Relaxed crystal structures

La15Ni20P20O10Cl (I4), no spin, relaxed in r2SCAN:
{"group": "I4", "cell": {"a": 8.874, "c": 27.628}, "sites": [["Cl", "2a", 0, 0, 0.1834], ["La", "2a", 0, 0, -0.0044], ["La", "8c", 0.4027, 0.7974, -0.0006], ["La", "2a", 0, 0, 0.3014], ["La", "8c", 0.3994, 0.7984, 0.3013], ["La", "2a", 0, 0, 0.7065], ["La", "8c", 0.3977, 0.8055, 0.7092], ["P", "2a", 0, 0, 0.1039], ["P", "8c", 0.4001, 0.8009, 0.1363], ["P", "2a", 0, 0, 0.8686], ["P", "8c", 0.4007, 0.7997, 0.8681], ["P", "2a", 0, 0, 0.4453], ["P", "8c", 0.4009, 0.8003, 0.445], ["P", "2a", 0, 0, 0.5597], ["P", "8c", 0.3959, 0.8097, 0.5535], ["Ni", "8c", 0.1071, 0.2176, 0.0874], ["Ni", "4b", 0, 0.5, 0.0975], ["Ni", "8c", 0.6015, 0.7019, 0.0981], ["Ni", "8c", 0.1012, 0.201, 0.9056], ["Ni", "4b", 0, 0.5, 0.9058], ["Ni", "8c", 0.6008, 0.7007, 0.906], ["O", "8c", 0.1025, 0.2033, 0.256], ["O", "4b", 0, 0.5, 0.2545], ["O", "8c", 0.5977, 0.6995, 0.2534]]}

La15Ni20BeP20O10 (I4/m), no spin, relaxed in r2SCAN:
{"group": "I4/m", "cell": {"a": 8.879, "c": 27.344}, "sites": [["Be", "2b", 0, 0, 0.5], ["La", "2a", 0, 0, 0], ["La", "8h", 0.3968, 0.804, 0], ["La", "4e", 0, 0, 0.2967], ["La", "16i", 0.4003, 0.7996, 0.2963], ["P", "4e", 0, 0, 0.1334], ["P", "16i", 0.3987, 0.8025, 0.1355], ["P", "4e", 0, 0, 0.4302], ["P", "16i", 0.4029, 0.7992, 0.4442], ["Ni", "16i", 0.1021, 0.2003, 0.0958], ["Ni", "8g", 0, 0.5, 0.0959], ["Ni", "16i", 0.6059, 0.7134, 0.0993], ["O", "16i", 0.1001, 0.1995, 0.2502], ["O", "4d", 0, 0.5, 0.25]]}

La15Ni20P20O10F (I4), no spin, relaxed in r2SCAN:
{"group": "I4", "cell": {"a": 8.856, "c": 27.317}, "sites": [["F", "2a", 0, 0, 0.188], ["La", "2a", 0, 0, -0.0028], ["La", "8c", 0.4014, 0.7992, 0], ["La", "2a", 0, 0, 0.2986], ["La", "8c", 0.4014, 0.7992, 0.298], ["La", "2a", 0, 0, 0.7036], ["La", "8c", 0.4003, 0.7988, 0.7052], ["P", "2a", 0, 0, 0.1208], ["P", "8c", 0.3994, 0.8008, 0.1345], ["P", "2a", 0, 0, 0.8665], ["P", "8c", 0.4011, 0.7997, 0.8666], ["P", "2a", 0, 0, 0.4444], ["P", "8c", 0.401, 0.7995, 0.4446], ["P", "2a", 0, 0, 0.5573], ["P", "8c", 0.3983, 0.8048, 0.5536], ["Ni", "8c", 0.1014, 0.2029, 0.0919], ["Ni", "4b", 0, 0.5, 0.0962], ["Ni", "8c", 0.6003, 0.7009, 0.0963], ["Ni", "8c", 0.101, 0.2011, 0.9045], ["Ni", "4b", 0, 0.5, 0.9052], ["Ni", "8c", 0.6014, 0.7006, 0.9051], ["O", "8c", 0.1013, 0.2027, 0.2531], ["O", "4b", 0, 0.5, 0.2504], ["O", "8c", 0.6001, 0.7001, 0.2504]]}

La15Ni20P20O10N (I4/m), no spin, relaxed in r2SCAN:
{"group": "I4/m", "cell": {"a": 8.848, "c": 27.21}, "sites": [["N", "2b", 0, 0, 0.5], ["La", "2a", 0, 0, 0], ["La", "8h", 0.4015, 0.7937, 0], ["La", "4e", 0, 0, 0.296], ["La", "16i", 0.4, 0.8004, 0.297], ["P", "4e", 0, 0, 0.1326], ["P", "16i", 0.3991, 0.8031, 0.1349], ["P", "4e", 0, 0, 0.4374], ["P", "16i", 0.3993, 0.8006, 0.4458], ["Ni", "16i", 0.0998, 0.2006, 0.0941], ["Ni", "8g", 0, 0.5, 0.0939], ["Ni", "16i", 0.6014, 0.702, 0.0966], ["O", "16i", 0.1001, 0.2, 0.2497], ["O", "4d", 0, 0.5, 0.25]]}

La15Ni20HP20O10 (I4), no spin, relaxed in r2SCAN:
{"group": "I4", "cell": {"a": 8.877, "c": 26.984}, "sites": [["H", "2a", 0, 0, 0.1844], ["La", "2a", 0, 0, -0.0015], ["La", "8c", 0.4005, 0.8, 0.0002], ["La", "2a", 0, 0, 0.2972], ["La", "8c", 0.3993, 0.8, 0.2972], ["La", "2a", 0, 0, 0.703], ["La", "8c", 0.3991, 0.802, 0.7031], ["P", "2a", 0, 0, 0.1306], ["P", "8c", 0.4003, 0.7999, 0.1338], ["P", "2a", 0, 0, 0.8662], ["P", "8c", 0.4012, 0.7997, 0.8662], ["P", "2a", 0, 0, 0.4446], ["P", "8c", 0.4009, 0.7992, 0.4449], ["P", "2a", 0, 0, 0.5559], ["P", "8c", 0.3996, 0.8016, 0.5542], ["Ni", "8c", 0.101, 0.2014, 0.0944], ["Ni", "4b", 0, 0.5, 0.0953], ["Ni", "8c", 0.6008, 0.7005, 0.0953], ["Ni", "8c", 0.1009, 0.2009, 0.9045], ["Ni", "4b", 0, 0.5, 0.9051], ["Ni", "8c", 0.6014, 0.7005, 0.905], ["O", "8c", 0.1, 0.1998, 0.2496], ["O", "4b", 0, 0.5, 0.2502], ["O", "8c", 0.5995, 0.7002, 0.2502]]}

La15Ni20BP20O10 (I4/m), no spin, relaxed in r2SCAN:
{"group": "I4/m", "cell": {"a": 8.867, "c": 27.294}, "sites": [["B", "2b", 0, 0, 0.5], ["La", "2a", 0, 0, 0], ["La", "8h", 0.3992, 0.7973, 0], ["La", "4e", 0, 0, 0.2963], ["La", "16i", 0.4002, 0.8, 0.2966], ["P", "4e", 0, 0, 0.1328], ["P", "16i", 0.3993, 0.8022, 0.1352], ["P", "4e", 0, 0, 0.4346], ["P", "16i", 0.4013, 0.7997, 0.4446], ["Ni", "16i", 0.1012, 0.201, 0.0952], ["Ni", "8g", 0, 0.5, 0.0951], ["Ni", "16i", 0.6048, 0.7094, 0.0985], ["O", "16i", 0.1001, 0.1998, 0.2499], ["O", "4d", 0, 0.5, 0.25]]}

La3Ni4P4O2 (I4/mmm), relaxed in PBEsol:
{"group": "I4/mmm", "cell": {"a": 3.959, "c": 26.004}, "sites": [["La", "2a", 0, 0, 0], ["La", "4e", 0, 0, 0.298], ["Ni", "8g", 0, 0.5, 0.0922], ["P", "4e", 0, 0, 0.1325], ["P", "4e", 0, 0, 0.4508], ["O", "4d", 0, 0.5, 0.25]]}
